Relaxed structures from a DFT study of Se on Rh's site in Rh (Fm-3m)

They can include metastable forms and reference structures, such as a clean host or a free molecule. Learned potentials proposed many of the starting structures, and made any amorphous part.

A periodic cell (Rh215Se), relaxed in r2SCAN:
216
Lattice="0 11.4064 11.4064 11.4064 0 11.4064 11.4064 11.4064 0" pbc="T T T"
Se 0 0 0
Rh 1.919 1.919 0
Rh 3.812 3.812 0
Rh 5.703 5.703 0
Rh 7.594 7.594 0
Rh 9.487 9.487 0
Rh 1.919 0 1.919
Rh 0 1.919 1.919
Rh 3.806 1.905 1.905
Rh 1.905 3.806 1.905
Rh 5.705 3.802 1.903
Rh 3.802 5.705 1.903
Rh 7.604 5.702 1.903
Rh 5.702 7.604 1.903
Rh 9.502 7.601 1.905
Rh 7.601 9.502 1.905
Rh 11.406 9.487 1.919
Rh 9.487 11.406 1.919
Rh 3.812 0 3.812
Rh 1.905 1.905 3.806
Rh 5.705 1.903 3.802
Rh 0 3.812 3.812
Rh 3.803 3.803 3.803
Rh 7.604 3.802 3.802
Rh 1.903 5.705 3.802
Rh 5.703 5.703 3.803
Rh 9.504 5.702 3.802
Rh 3.802 7.604 3.802
Rh 7.604 7.604 3.803
Rh 11.406 7.594 3.812
Rh 5.702 9.504 3.802
Rh 9.502 9.502 3.806
Rh 7.594 11.406 3.812
Rh 11.406 11.406 3.799
Rh 5.703 0 5.703
Rh 3.802 1.903 5.705
Rh 7.604 1.903 5.702
Rh 1.903 3.802 5.705
Rh 5.703 3.803 5.703
Rh 9.504 3.802 5.702
Rh 0 5.703 5.703
Rh 3.803 5.703 5.703
Rh 7.603 5.703 5.703
Rh 11.406 5.703 5.703
Rh 1.903 7.604 5.702
Rh 5.703 7.603 5.703
Rh 9.504 7.604 5.705
Rh 13.309 7.604 5.705
Rh 3.802 9.504 5.702
Rh 7.604 9.504 5.705
Rh 11.406 9.505 5.703
Rh 15.208 9.504 5.705
Rh 5.703 11.406 5.703
Rh 9.505 11.406 5.703
Rh 13.308 11.406 5.703
Rh 7.604 13.309 5.705
Rh 11.406 13.308 5.703
Rh 9.504 15.208 5.705
Rh 7.594 0 7.594
Rh 5.702 1.903 7.604
Rh 9.502 1.905 7.601
Rh 3.802 3.802 7.604
Rh 7.604 3.803 7.604
Rh 11.406 3.812 7.594
Rh 1.903 5.702 7.604
Rh 5.703 5.703 7.603
Rh 9.504 5.705 7.604
Rh 13.309 5.705 7.604
Rh 0 7.594 7.594
Rh 3.803 7.604 7.604
Rh 7.604 7.604 7.604
Rh 11.406 7.606 7.606
Rh 15.209 7.604 7.604
Rh 1.905 9.502 7.601
Rh 5.705 9.504 7.604
Rh 9.506 9.506 7.604
Rh 13.307 9.506 7.604
Rh 17.108 9.504 7.604
Rh 3.812 11.406 7.594
Rh 7.606 11.406 7.606
Rh 11.406 11.406 7.605
Rh 15.207 11.406 7.606
Rh 5.705 13.309 7.604
Rh 9.506 13.307 7.604
Rh 13.307 13.307 7.604
Rh 7.604 15.209 7.604
Rh 11.406 15.207 7.606
Rh 9.504 17.108 7.604
Rh 9.487 0 9.487
Rh 7.601 1.905 9.502
Rh 11.406 1.919 9.487
Rh 5.702 3.802 9.504
Rh 9.502 3.806 9.502
Rh 3.802 5.702 9.504
Rh 7.604 5.705 9.504
Rh 11.406 5.703 9.505
Rh 15.208 5.705 9.504
Rh 1.905 7.601 9.502
Rh 5.705 7.604 9.504
Rh 9.506 7.604 9.506
Rh 13.307 7.604 9.506
Rh 17.108 7.604 9.504
Rh 0 9.487 9.487
Rh 3.806 9.502 9.502
Rh 7.604 9.506 9.506
Rh 11.406 9.505 9.505
Rh 15.208 9.506 9.506
Rh 1.919 11.406 9.487
Rh 5.703 11.406 9.505
Rh 9.505 11.406 9.505
Rh 13.307 11.406 9.505
Rh 17.11 11.406 9.505
Rh 7.604 13.307 9.506
Rh 11.406 13.307 9.505
Rh 15.208 13.307 9.506
Rh 5.705 15.208 9.504
Rh 9.506 15.208 9.506
Rh 13.307 15.208 9.506
Rh 7.604 17.108 9.504
Rh 11.406 17.11 9.505
Rh 9.487 1.919 11.406
Rh 7.594 3.812 11.406
Rh 11.406 3.799 11.406
Rh 5.703 5.703 11.406
Rh 9.505 5.703 11.406
Rh 13.308 5.703 11.406
Rh 3.812 7.594 11.406
Rh 7.606 7.606 11.406
Rh 11.406 7.605 11.406
Rh 15.207 7.606 11.406
Rh 1.919 9.487 11.406
Rh 5.703 9.505 11.406
Rh 9.505 9.505 11.406
Rh 13.307 9.505 11.406
Rh 17.11 9.505 11.406
Rh 3.799 11.406 11.406
Rh 7.605 11.406 11.406
Rh 11.406 11.406 11.406
Rh 15.208 11.406 11.406
Rh 19.014 11.406 11.406
Rh 5.703 13.308 11.406
Rh 9.505 13.307 11.406
Rh 13.307 13.307 11.406
Rh 17.11 13.308 11.406
Rh 7.606 15.207 11.406
Rh 11.406 15.208 11.406
Rh 15.207 15.207 11.406
Rh 9.505 17.11 11.406
Rh 13.308 17.11 11.406
Rh 11.406 19.014 11.406
Rh 7.604 5.705 13.309
Rh 11.406 5.703 13.308
Rh 5.705 7.604 13.309
Rh 9.506 7.604 13.307
Rh 13.307 7.604 13.307
Rh 7.604 9.506 13.307
Rh 11.406 9.505 13.307
Rh 15.208 9.506 13.307
Rh 5.703 11.406 13.308
Rh 9.505 11.406 13.307
Rh 13.307 11.406 13.307
Rh 17.11 11.406 13.308
Rh 7.604 13.307 13.307
Rh 11.406 13.307 13.307
Rh 15.208 13.307 13.307
Rh 19.007 13.311 13.311
Rh 9.506 15.208 13.307
Rh 13.307 15.208 13.307
Rh 17.108 15.208 13.309
Rh 20.908 15.212 13.311
Rh 11.406 17.11 13.308
Rh 15.208 17.108 13.309
Rh 13.311 19.007 13.311
Rh 15.212 20.908 13.311
Rh 9.504 5.705 15.208
Rh 7.604 7.604 15.209
Rh 11.406 7.606 15.207
Rh 5.705 9.504 15.208
Rh 9.506 9.506 15.208
Rh 13.307 9.506 15.208
Rh 7.606 11.406 15.207
Rh 11.406 11.406 15.208
Rh 15.207 11.406 15.207
Rh 9.506 13.307 15.208
Rh 13.307 13.307 15.208
Rh 17.108 13.309 15.208
Rh 20.908 13.311 15.212
Rh 11.406 15.207 15.207
Rh 15.209 15.209 15.209
Rh 19.01 15.209 15.209
Rh 13.309 17.108 15.208
Rh 17.11 17.11 15.209
Rh 15.209 19.01 15.209
Rh 13.311 20.908 15.212
Rh 9.504 7.604 17.108
Rh 7.604 9.504 17.108
Rh 11.406 9.505 17.11
Rh 9.505 11.406 17.11
Rh 13.308 11.406 17.11
Rh 11.406 13.308 17.11
Rh 15.208 13.309 17.108
Rh 13.309 15.208 17.108
Rh 17.11 15.209 17.11
Rh 15.209 17.11 17.11
Rh 19.01 17.11 17.11
Rh 17.11 19.01 17.11
Rh 11.406 11.406 19.014
Rh 13.311 13.311 19.007
Rh 15.209 15.209 19.01
Rh 17.11 17.11 19.01
Rh 19.01 19.01 19.01
Rh 20.908 20.908 19.007
Rh 15.212 13.311 20.908
Rh 13.311 15.212 20.908
Rh 20.908 19.007 20.908
Rh 19.007 20.908 20.908
